Relaxed structures from a DFT study of Cu on S's site in free-standing monolayer 2H-MoS2

They can include metastable forms and reference structures, such as a clean host or a free molecule. Learned potentials proposed many of the starting structures, and made any amorphous part.

A slab (CuMo36S71, charge -1, net moment 2 μB), relaxed in HSE06:
108
Lattice="18.902 0 0 -9.451 16.3696 0 0 0 19" pbc="T T F"
S 0 1.819 7.819
S 3.182 1.808 7.822
S 15.72 1.808 7.823
S -1.582 4.58 7.823
S 1.582 4.58 7.823
S -7.85 15.438 7.823
S 7.851 15.437 7.823
S 6.311 1.817 7.883
S 9.451 1.818 7.896
S 12.591 1.817 7.883
S 4.73 4.55 7.881
S 7.878 4.547 7.897
S 11.024 4.547 7.897
S 14.172 4.55 7.881
S -3.154 7.285 7.883
S 0 7.292 7.874
S 3.154 7.285 7.883
S 6.302 7.277 7.897
S 9.451 7.275 7.902
S 12.6 7.277 7.897
S -4.725 10.004 7.897
S -1.575 10.01 7.891
S 1.576 10.01 7.891
S 4.725 10.004 7.896
S 7.875 10.002 7.897
S 11.027 10.002 7.897
S -6.294 12.724 7.883
S -3.145 12.728 7.891
S 0 12.732 7.894
S 3.145 12.728 7.891
S 6.294 12.724 7.883
S 9.451 12.726 7.881
S -4.71 15.451 7.874
S -1.569 15.457 7.891
S 1.569 15.457 7.891
S 4.711 15.451 7.874
Mo 1.597 2.741 9.321
Mo 17.305 2.741 9.322
Mo 9.451 16.344 9.322
Mo 3.147 0.003 9.395
Mo 6.303 -0.001 9.431
Mo 15.756 0.002 9.395
Mo 4.721 2.721 9.414
Mo 7.874 2.726 9.441
Mo 11.028 2.726 9.441
Mo 14.181 2.721 9.414
Mo -3.142 5.456 9.414
Mo 0 5.452 9.395
Mo 3.141 5.456 9.414
Mo 6.298 5.455 9.438
Mo 9.451 5.455 9.447
Mo 12.604 5.455 9.439
Mo -4.723 8.184 9.441
Mo -1.575 8.187 9.431
Mo 1.575 8.188 9.431
Mo 4.723 8.184 9.441
Mo 7.875 8.185 9.447
Mo 11.027 8.185 9.447
Mo -6.3 10.916 9.442
Mo -3.148 10.914 9.442
Mo 0 10.914 9.441
Mo 3.149 10.914 9.442
Mo 6.3 10.916 9.442
Mo 9.451 10.916 9.439
Mo -7.872 13.649 9.414
Mo -4.723 13.64 9.431
Mo -1.574 13.641 9.441
Mo 1.575 13.641 9.441
Mo 4.723 13.64 9.431
Mo 7.872 13.649 9.414
Mo 0 16.367 9.442
Mo 3.148 16.368 9.43
S 3.092 1.818 10.936
S 15.81 1.818 10.936
S -1.545 4.497 10.936
S 1.545 4.497 10.935
S -7.904 15.512 10.935
S 7.904 15.51 10.936
S 6.284 1.817 10.978
S 9.451 1.817 10.989
S 12.618 1.816 10.978
S 4.708 4.537 10.966
S 7.87 4.544 10.989
S 11.032 4.544 10.99
S 14.194 4.537 10.967
S -3.14 7.262 10.978
S 0 7.258 10.963
S 3.14 7.262 10.978
S 6.295 7.271 10.99
S 9.451 7.275 10.994
S 12.607 7.272 10.99
S -4.724 10.004 10.989
S -1.574 9.999 10.986
S 1.574 9.999 10.987
S 4.724 10.004 10.989
S 7.876 10.01 10.99
S 11.026 10.01 10.99
S -6.307 12.747 10.978
S -3.153 12.735 10.986
S 0 12.732 10.989
S 3.154 12.735 10.987
S 6.307 12.747 10.978
S 9.451 12.752 10.967
S -4.741 15.469 10.962
S -1.58 15.461 10.986
S 1.58 15.461 10.986
S 4.741 15.469 10.962
Cu 0.007 1.816 11.181

A slab (CuMo36S71, charge -1), relaxed in HSE06:
108
Lattice="18.902 0 0 -9.451 16.3696 0 0 0 19" pbc="T T F"
S 0.007 1.825 7.813
S 3.21 1.809 7.807
S 15.717 1.814 7.821
S 1.595 4.598 7.811
S 7.859 15.438 7.826
S 6.325 1.818 7.872
S 9.457 1.819 7.892
S 12.592 1.818 7.884
S -1.571 4.522 7.859
S 14.182 4.545 7.899
S 4.75 4.561 7.864
S 7.894 4.553 7.894
S 11.036 4.551 7.904
S -3.15 7.26 7.904
S -0.003 7.278 7.878
S 3.162 7.294 7.875
S 6.315 7.289 7.895
S 9.463 7.284 7.911
S 12.607 7.276 7.916
S -4.731 10.001 7.916
S -1.584 9.998 7.901
S 1.57 10.004 7.889
S 4.729 10.009 7.894
S 7.884 10.012 7.906
S 11.029 10.011 7.917
S -6.314 12.741 7.905
S -3.158 12.725 7.901
S -0.011 12.724 7.892
S 3.137 12.721 7.883
S 6.299 12.727 7.887
S 9.452 12.741 7.902
S 4.692 15.44 7.857
S -7.897 15.479 7.861
S -4.721 15.454 7.875
S -1.576 15.453 7.887
S 1.56 15.452 7.882
Mo 1.636 2.753 9.284
Mo 3.152 0.031 9.395
Mo 6.301 0.002 9.425
Mo 18.803 0.04 9.361
Mo 17.298 2.624 9.354
Mo 4.74 2.731 9.397
Mo 7.882 2.728 9.436
Mo 11.03 2.724 9.443
Mo 14.182 2.71 9.426
Mo -3.132 5.428 9.436
Mo 0.025 5.438 9.397
Mo 3.16 5.464 9.398
Mo 6.312 5.463 9.43
Mo -1.571 8.173 9.442
Mo 1.577 8.181 9.427
Mo 4.729 8.19 9.437
Mo -0.004 10.908 9.442
Mo 3.146 10.911 9.437
Mo 6.3 10.92 9.445
Mo -1.58 13.639 9.441
Mo 1.567 13.636 9.433
Mo 4.714 13.636 9.424
Mo -7.891 13.674 9.438
Mo -4.731 13.65 9.441
Mo 7.865 13.659 9.43
Mo -0.004 16.365 9.435
Mo 3.139 16.362 9.422
Mo 6.281 16.36 9.383
Mo 12.611 5.45 9.455
Mo 9.46 5.458 9.451
Mo -4.717 8.177 9.461
Mo 7.882 8.193 9.452
Mo 11.033 8.19 9.463
Mo -6.304 10.925 9.462
Mo -3.152 10.911 9.454
Mo 9.45 10.928 9.457
S 3.108 1.845 10.927
S -1.519 4.436 10.927
S 1.578 4.487 10.925
S -7.937 15.568 10.929
S 6.29 1.821 10.97
S 9.451 1.813 10.986
S 12.611 1.804 10.979
S 15.786 1.766 10.963
S 4.722 4.543 10.953
S 7.875 4.545 10.986
S 11.034 4.538 10.998
S 14.199 4.523 10.986
S -3.129 7.245 10.994
S 0.01 7.242 10.966
S 3.147 7.262 10.972
S 6.299 7.275 10.987
S 9.453 7.277 11.003
S 12.611 7.268 11.007
S -4.724 10.005 11.005
S -1.572 9.993 10.993
S 1.574 9.993 10.984
S 4.721 10.006 10.987
S 7.873 10.015 10.999
S 11.025 10.017 11.008
S -3.157 12.739 10.993
S -0.004 12.729 10.986
S 3.145 12.731 10.98
S 6.294 12.75 10.981
S -6.315 12.767 10.994
S 9.443 12.766 10.99
S -4.746 15.484 10.965
S -1.584 15.463 10.982
S 1.572 15.456 10.979
S 4.722 15.459 10.955
S 7.849 15.523 10.964
Cu 0.084 1.877 11.193

A slab (CuMo36S71, charge -1), relaxed in HSE06:
108
Lattice="18.902 0 0 -9.451 16.3696 0 0 0 19" pbc="T T F"
S -0.002 1.82 7.819
S 3.186 1.807 7.818
S 15.722 1.816 7.828
S -1.589 4.576 7.828
S 1.576 4.571 7.823
S -7.849 15.434 7.82
S 7.858 15.448 7.825
S 6.312 1.817 7.883
S 9.452 1.819 7.896
S 12.592 1.82 7.884
S 4.729 4.547 7.881
S 7.877 4.547 7.897
S 11.023 4.548 7.899
S 14.169 4.552 7.883
S -3.156 7.283 7.884
S -0.003 7.289 7.872
S 3.153 7.28 7.881
S 6.301 7.276 7.897
S 9.451 7.276 7.903
S 12.599 7.278 7.899
S -4.725 10.003 7.897
S -1.575 10.009 7.889
S 1.576 10.008 7.888
S 4.726 10.003 7.894
S 7.876 10.003 7.897
S 11.027 10.002 7.898
S -6.293 12.723 7.884
S -3.143 12.727 7.889
S 0.002 12.731 7.891
S 3.147 12.729 7.888
S 6.298 12.728 7.881
S 9.453 12.728 7.882
S -4.708 15.449 7.873
S -1.567 15.456 7.889
S 1.571 15.458 7.889
S 4.713 15.455 7.871
Mo 1.603 2.721 9.32
Mo 17.308 2.742 9.331
Mo -9.428 16.351 9.324
Mo 3.148 0 9.393
Mo 12.6 -0.001 9.429
Mo 15.753 0.011 9.393
Mo 4.721 2.718 9.415
Mo 7.874 2.726 9.441
Mo 11.028 2.727 9.442
Mo 14.18 2.724 9.416
Mo -0.011 5.45 9.393
Mo -3.145 5.456 9.417
Mo 3.139 5.451 9.412
Mo 6.297 5.454 9.438
Mo 9.45 5.455 9.448
Mo 12.602 5.456 9.441
Mo -4.723 8.184 9.443
Mo -1.575 8.187 9.429
Mo 1.574 8.184 9.428
Mo 4.722 8.183 9.44
Mo 7.874 8.186 9.447
Mo 11.026 8.186 9.449
Mo -6.299 10.915 9.443
Mo -3.147 10.913 9.441
Mo 0.001 10.913 9.438
Mo 3.15 10.914 9.439
Mo 6.301 10.918 9.44
Mo 9.452 10.918 9.44
Mo -7.869 13.65 9.416
Mo -4.721 13.638 9.43
Mo -1.573 13.64 9.439
Mo 1.576 13.641 9.438
Mo 4.726 13.643 9.428
Mo 7.876 13.653 9.413
Mo -3.146 16.367 9.429
Mo 0.001 16.367 9.44
S 3.095 1.81 10.938
S 15.809 1.819 10.94
S -1.547 4.499 10.943
S 1.54 4.485 10.926
S -7.894 15.511 10.942
S 7.913 15.522 10.927
S 6.286 1.815 10.977
S 9.451 1.816 10.989
S 12.617 1.816 10.978
S 4.705 4.535 10.966
S 7.868 4.543 10.99
S 11.03 4.544 10.991
S 14.191 4.538 10.97
S -3.139 7.264 10.979
S 0 7.255 10.961
S 3.138 7.258 10.975
S 6.293 7.271 10.989
S 9.449 7.276 10.995
S 12.606 7.273 10.992
S -4.723 10.005 10.99
S -1.572 9.999 10.985
S 1.575 9.997 10.983
S 4.724 10.005 10.986
S 7.875 10.012 10.989
S 11.025 10.012 10.991
S -6.304 12.747 10.979
S -3.151 12.734 10.985
S 0.002 12.731 10.986
S 3.156 12.736 10.983
S 6.31 12.751 10.975
S 9.451 12.755 10.968
S -4.738 15.467 10.96
S -1.577 15.46 10.985
S 1.581 15.46 10.984
S 4.743 15.471 10.961
Cu -0.035 1.837 11.182

A slab (CuMo36S71, charge -2, net moment 1 μB), relaxed in r2SCAN+rVV10:
108
Lattice="19.0338 0 0 -9.5169 16.4837 0 0 0 19" pbc="T T F"
S 0.003 1.836 7.902
S 3.235 1.813 7.886
S 15.8 1.81 7.883
S -1.585 4.603 7.905
S 1.594 4.613 7.9
S 0.001 7.337 7.948
S 4.726 15.55 7.935
S -7.902 15.562 7.903
S -4.731 15.553 7.94
S 7.897 15.555 7.897
S 6.369 1.826 7.951
S 9.518 1.828 7.966
S 12.668 1.825 7.951
S 4.772 4.584 7.951
S 7.939 4.581 7.97
S 11.102 4.58 7.971
S 14.269 4.581 7.955
S -3.175 7.329 7.961
S 3.179 7.335 7.957
S 6.35 7.335 7.973
S 9.52 7.333 7.98
S 12.689 7.332 7.976
S -4.758 10.074 7.976
S -1.586 10.074 7.968
S 1.585 10.075 7.966
S 4.76 10.076 7.973
S 7.933 10.082 7.977
S 11.104 10.082 7.979
S -6.34 12.821 7.963
S -3.165 12.812 7.966
S -0.002 12.812 7.966
S 3.162 12.811 7.963
S 6.338 12.819 7.96
S 9.518 12.832 7.965
S -1.576 15.557 7.96
S 1.574 15.556 7.959
Mo 1.659 2.745 9.389
Mo 17.379 2.726 9.393
Mo 9.505 16.469 9.414
Mo 3.197 0.011 9.473
Mo 15.833 0.003 9.47
Mo 4.772 2.733 9.488
Mo 7.936 2.743 9.521
Mo 11.101 2.742 9.521
Mo 14.266 2.728 9.49
Mo -3.16 5.486 9.496
Mo 0.007 5.489 9.48
Mo 3.168 5.494 9.492
Mo 6.348 5.495 9.517
Mo 9.52 5.496 9.529
Mo 12.692 5.492 9.52
Mo -4.754 8.24 9.528
Mo -1.582 8.24 9.515
Mo 1.584 8.241 9.513
Mo 4.757 8.243 9.525
Mo 7.932 8.25 9.533
Mo 11.105 8.249 9.534
Mo -6.342 10.998 9.529
Mo -3.168 10.988 9.527
Mo 0 10.985 9.524
Mo 3.169 10.988 9.525
Mo 6.343 10.998 9.527
Mo 9.517 11.007 9.527
Mo -4.749 13.737 9.513
Mo -1.583 13.73 9.522
Mo 1.581 13.729 9.52
Mo 4.747 13.735 9.51
Mo -7.925 13.761 9.503
Mo 7.921 13.758 9.501
Mo -3.16 16.477 9.507
Mo 0 16.477 9.52
Mo 3.159 16.474 9.506
S 3.131 1.829 11.027
S 15.904 1.816 11.03
S -1.554 4.497 11.013
S 1.567 4.505 11.014
S 4.746 4.564 11.047
S -7.954 15.649 11.025
S 7.943 15.644 11.029
S 6.339 1.824 11.065
S 9.518 1.825 11.076
S 12.697 1.821 11.065
Cu 0.002 1.88 11.117
S 7.928 4.576 11.077
S 11.11 4.574 11.078
S 14.294 4.559 11.051
S -3.157 7.306 11.07
S 0.002 7.301 11.055
S 3.162 7.31 11.068
S 6.341 7.323 11.079
S 9.518 7.33 11.086
S 12.696 7.321 11.082
S -4.756 10.074 11.083
S -1.584 10.064 11.079
S 1.585 10.064 11.077
S 4.756 10.075 11.081
S 7.932 10.089 11.083
S 11.103 10.089 11.085
S -6.348 12.847 11.071
S -3.172 12.822 11.078
S 0 12.816 11.079
S 3.171 12.821 11.076
S 6.345 12.845 11.069
S 9.516 12.862 11.061
S -4.762 15.576 11.052
S -1.587 15.564 11.074
S 1.586 15.563 11.073
S 4.758 15.572 11.05

A slab (CuMo36S71, charge +1), relaxed in rev-vdW-DF2:
108
Lattice="19.0201 0 0 -9.5101 16.4719 0 0 0 19" pbc="T T F"
S 0 1.831 7.77
S 3.173 1.849 7.786
S 6.34 1.839 7.836
S 9.51 1.836 7.844
S 12.68 1.839 7.836
S 15.846 1.849 7.784
S -1.603 4.57 7.785
S 1.602 4.569 7.786
S 4.76 4.579 7.838
S 7.927 4.579 7.847
S 11.093 4.579 7.847
S 14.259 4.579 7.837
S -3.177 7.317 7.836
S 0 7.319 7.826
S 3.177 7.317 7.836
S 6.343 7.321 7.847
S 12.676 7.321 7.847
S -4.76 10.063 7.844
S -1.588 10.064 7.836
S 1.588 10.063 7.836
S 4.76 10.063 7.844
S 7.927 10.063 7.847
S 11.093 10.063 7.847
S -6.347 12.807 7.836
S -3.174 12.81 7.836
S 0 12.811 7.836
S 3.173 12.81 7.836
S 6.347 12.807 7.836
S 9.51 12.805 7.837
S -7.939 15.544 7.785
S 7.939 15.544 7.783
S -4.756 15.558 7.825
S -1.585 15.561 7.836
S 1.585 15.561 7.836
S 4.756 15.558 7.825
S 9.51 7.321 7.85
Mo -0.001 0.016 9.325
Mo -1.572 2.736 9.326
Mo 1.57 2.737 9.327
Mo 3.139 0.018 9.363
Mo 6.333 0.006 9.399
Mo 9.51 0.002 9.406
Mo 12.687 0.006 9.399
Mo 15.881 0.018 9.363
Mo 4.741 2.746 9.399
Mo 7.921 2.747 9.412
Mo 11.099 2.747 9.412
Mo 14.279 2.746 9.398
Mo -3.163 5.479 9.398
Mo 0 5.455 9.363
Mo 3.163 5.479 9.399
Mo 6.339 5.49 9.414
Mo 9.51 5.491 9.418
Mo 12.681 5.49 9.414
Mo -1.587 8.226 9.399
Mo 1.586 8.226 9.399
Mo 4.755 8.231 9.413
Mo 7.925 8.236 9.418
Mo 11.095 8.236 9.418
Mo 14.265 8.231 9.412
Mo -3.172 10.98 9.406
Mo 0 10.977 9.403
Mo 3.172 10.98 9.407
Mo 6.344 10.983 9.412
Mo 9.51 10.982 9.414
Mo 12.676 10.984 9.412
Mo -7.932 13.739 9.398
Mo -4.764 13.73 9.399
Mo -1.589 13.728 9.402
Mo 1.588 13.728 9.402
Mo 4.764 13.73 9.399
Mo 7.932 13.738 9.398
S 3.107 1.827 10.935
S 15.913 1.827 10.934
S -1.55 4.521 10.934
S 1.55 4.522 10.935
S 0 7.287 10.95
S -7.954 15.614 10.934
S -4.784 15.573 10.95
S 4.784 15.573 10.949
S 7.954 15.613 10.934
S 6.325 1.83 10.972
S 9.51 1.829 10.978
S 12.695 1.83 10.971
S 4.747 4.571 10.973
S 7.922 4.574 10.985
S 11.098 4.574 10.984
S 14.273 4.571 10.972
S -3.162 7.308 10.972
S 3.162 7.308 10.972
S 6.337 7.319 10.985
S 9.51 7.321 10.988
S 12.683 7.319 10.984
S -4.755 10.066 10.978
S -1.584 10.058 10.97
S 1.584 10.058 10.97
S 4.754 10.067 10.978
S 7.925 10.069 10.984
S 11.095 10.069 10.984
S -6.348 12.825 10.971
S -3.177 12.816 10.969
S 0 12.811 10.968
S 3.176 12.817 10.969
S 6.347 12.825 10.971
S 9.51 12.821 10.972
S -1.593 15.56 10.969
S 1.593 15.56 10.969
Cu -0.006 1.823 11.23

A slab (CuMo36S71, net moment 1 μB), relaxed in rev-vdW-DF2:
108
Lattice="19.0201 0 0 -9.5101 16.4719 0 0 0 19" pbc="T T F"
S -0.001 1.84 7.811
S 3.204 1.831 7.801
S 15.813 1.829 7.799
S -1.597 4.588 7.816
S 1.596 4.58 7.822
S -7.938 15.555 7.833
S 7.941 15.558 7.836
S 6.353 1.831 7.861
S 9.509 1.831 7.871
S 12.666 1.83 7.859
S 4.762 4.581 7.866
S 7.927 4.58 7.877
S 11.09 4.581 7.876
S 14.255 4.582 7.862
S -3.177 7.323 7.871
S 0.001 7.318 7.867
S 3.176 7.319 7.874
S 6.343 7.327 7.885
S 9.509 7.328 7.888
S 12.675 7.328 7.882
S -4.76 10.068 7.884
S -1.587 10.062 7.877
S 1.588 10.062 7.879
S 4.761 10.067 7.887
S 7.928 10.072 7.891
S 11.091 10.073 7.89
S -6.348 12.813 7.878
S -3.17 12.805 7.874
S 0.001 12.804 7.875
S 3.172 12.805 7.876
S 6.349 12.814 7.88
S 9.51 12.818 7.885
S -4.746 15.548 7.855
S 4.748 15.549 7.857
S -1.581 15.551 7.867
S 1.582 15.551 7.867
Mo 1.622 2.713 9.342
Mo 17.393 2.726 9.333
Mo 0.009 0.041 9.383
Mo 3.162 0.014 9.398
Mo 6.342 0.001 9.428
Mo 12.679 0.002 9.428
Mo 15.859 0.017 9.399
Mo 4.756 2.738 9.419
Mo 7.925 2.745 9.439
Mo 11.094 2.745 9.438
Mo 14.262 2.74 9.415
Mo -0.002 5.46 9.405
Mo 3.165 5.477 9.427
Mo 6.341 5.49 9.444
Mo 9.509 5.492 9.449
Mo 12.678 5.491 9.441
Mo 15.853 5.481 9.422
Mo -4.755 8.234 9.449
Mo -1.586 8.226 9.439
Mo 1.585 8.226 9.44
Mo -3.17 10.979 9.447
Mo 0 10.975 9.444
Mo 3.171 10.979 9.449
Mo -7.929 13.748 9.442
Mo -4.756 13.729 9.436
Mo -1.585 13.724 9.439
Mo 1.586 13.725 9.44
Mo 4.758 13.73 9.438
Mo 7.931 13.75 9.443
Mo 0 16.47 9.437
Mo 4.754 8.233 9.452
Mo 7.925 8.241 9.457
Mo 11.094 8.241 9.456
Mo -6.343 10.989 9.453
Mo 6.343 10.989 9.456
Mo 9.51 10.992 9.458
S 3.136 1.82 10.973
S 6.332 1.827 10.998
S 9.51 1.827 11.006
S 12.689 1.829 10.997
S 15.885 1.826 10.969
S -1.564 4.503 10.959
S 1.558 4.498 10.96
S 4.748 4.563 10.997
S 7.923 4.571 11.013
S 11.097 4.572 11.011
S 14.271 4.565 10.993
S -3.163 7.302 11.005
S -0.001 7.285 10.991
S 3.161 7.3 11.008
S 6.337 7.316 11.019
S 9.51 7.321 11.022
S 12.683 7.317 11.017
S -4.754 10.067 11.017
S -1.584 10.056 11.011
S 1.583 10.056 11.012
S 4.754 10.067 11.019
S 7.925 10.074 11.025
S 11.096 10.074 11.024
S -6.343 12.832 11.011
S -3.172 12.815 11.008
S 0 12.81 11.008
S 3.173 12.816 11.01
S 6.345 12.833 11.013
S 9.511 12.835 11.016
S -7.94 15.628 10.979
S -4.769 15.57 10.984
S -1.589 15.558 11.002
S 1.589 15.559 11.003
S 4.771 15.572 10.985
S 7.948 15.633 10.976
Cu -0.008 1.897 11.201

A slab (CuMo36S71, charge -1, net moment 2 μB), relaxed in rev-vdW-DF2:
108
Lattice="19.0201 0 0 -9.5101 16.4719 0 0 0 19" pbc="T T F"
S 0 1.83 7.846
S 3.197 1.823 7.839
S 15.823 1.823 7.838
S -1.592 4.602 7.838
S 1.592 4.602 7.838
S -7.906 15.537 7.839
S 7.906 15.537 7.838
S 6.348 1.829 7.894
S 9.51 1.83 7.906
S 12.672 1.829 7.893
S 4.759 4.578 7.893
S 7.927 4.576 7.908
S 11.093 4.576 7.908
S 14.261 4.578 7.893
S -3.173 7.328 7.893
S 0 7.335 7.883
S 3.173 7.328 7.893
S 6.341 7.322 7.908
S 9.51 7.321 7.913
S 12.679 7.322 7.908
S -4.755 10.066 7.906
S -1.585 10.072 7.899
S 1.585 10.072 7.899
S 4.755 10.066 7.906
S 7.924 10.065 7.908
S 11.096 10.065 7.908
S -6.335 12.805 7.894
S -3.165 12.808 7.899
S 0 12.811 7.901
S 3.165 12.808 7.899
S 6.335 12.805 7.893
S 9.51 12.807 7.893
S -4.742 15.549 7.884
S 4.742 15.55 7.883
S -1.58 15.554 7.899
S 1.58 15.554 7.899
Mo 3.165 0.003 9.427
Mo 15.855 0.003 9.426
Mo 4.749 2.737 9.447
Mo 14.271 2.737 9.446
Mo 1.607 2.758 9.366
Mo 17.413 2.758 9.366
Mo -3.16 5.49 9.446
Mo 0 5.485 9.426
Mo 3.16 5.49 9.446
Mo -7.921 13.735 9.447
Mo 7.921 13.735 9.447
Mo 9.51 16.446 9.366
Mo 7.923 2.743 9.472
Mo 11.097 2.743 9.472
Mo 6.337 5.489 9.47
Mo 9.51 5.489 9.478
Mo 12.683 5.489 9.469
Mo -4.752 8.235 9.472
Mo -1.584 8.238 9.459
Mo 1.584 8.238 9.459
Mo 4.752 8.235 9.472
Mo 7.924 8.237 9.478
Mo 11.096 8.237 9.478
Mo -6.339 10.985 9.472
Mo -3.168 10.982 9.47
Mo 0 10.982 9.468
Mo 3.168 10.982 9.47
Mo 6.339 10.984 9.472
Mo 9.51 10.985 9.47
Mo -4.752 13.726 9.46
Mo -1.584 13.726 9.469
Mo 1.584 13.726 9.468
Mo 4.752 13.726 9.459
Mo -3.168 16.47 9.46
Mo 0 16.469 9.47
Mo 3.168 16.47 9.459
S 3.112 1.827 10.992
S 6.324 1.826 11.029
S 9.51 1.827 11.039
S 12.696 1.826 11.028
S 15.908 1.827 10.991
S -1.553 4.527 10.991
S 1.553 4.527 10.991
S 4.737 4.565 11.019
S 7.919 4.572 11.04
S 11.101 4.572 11.04
S 14.283 4.565 11.019
S -3.158 7.309 11.028
S 0 7.303 11.012
S 3.159 7.309 11.028
S 6.334 7.317 11.04
S 9.51 7.321 11.045
S 12.686 7.317 11.04
S -4.753 10.067 11.039
S -1.583 10.062 11.035
S 1.583 10.062 11.035
S 4.753 10.068 11.038
S 7.925 10.073 11.04
S 11.095 10.073 11.041
S -6.345 12.827 11.029
S -3.173 12.815 11.035
S 0 12.811 11.036
S 3.173 12.815 11.035
S 6.345 12.828 11.028
S 9.51 12.832 11.019
S -7.951 15.608 10.992
S -4.77 15.566 11.013
S -1.589 15.557 11.035
S 1.589 15.557 11.035
S 4.77 15.566 11.012
S 7.951 15.608 10.992
Cu 0 1.83 11.162
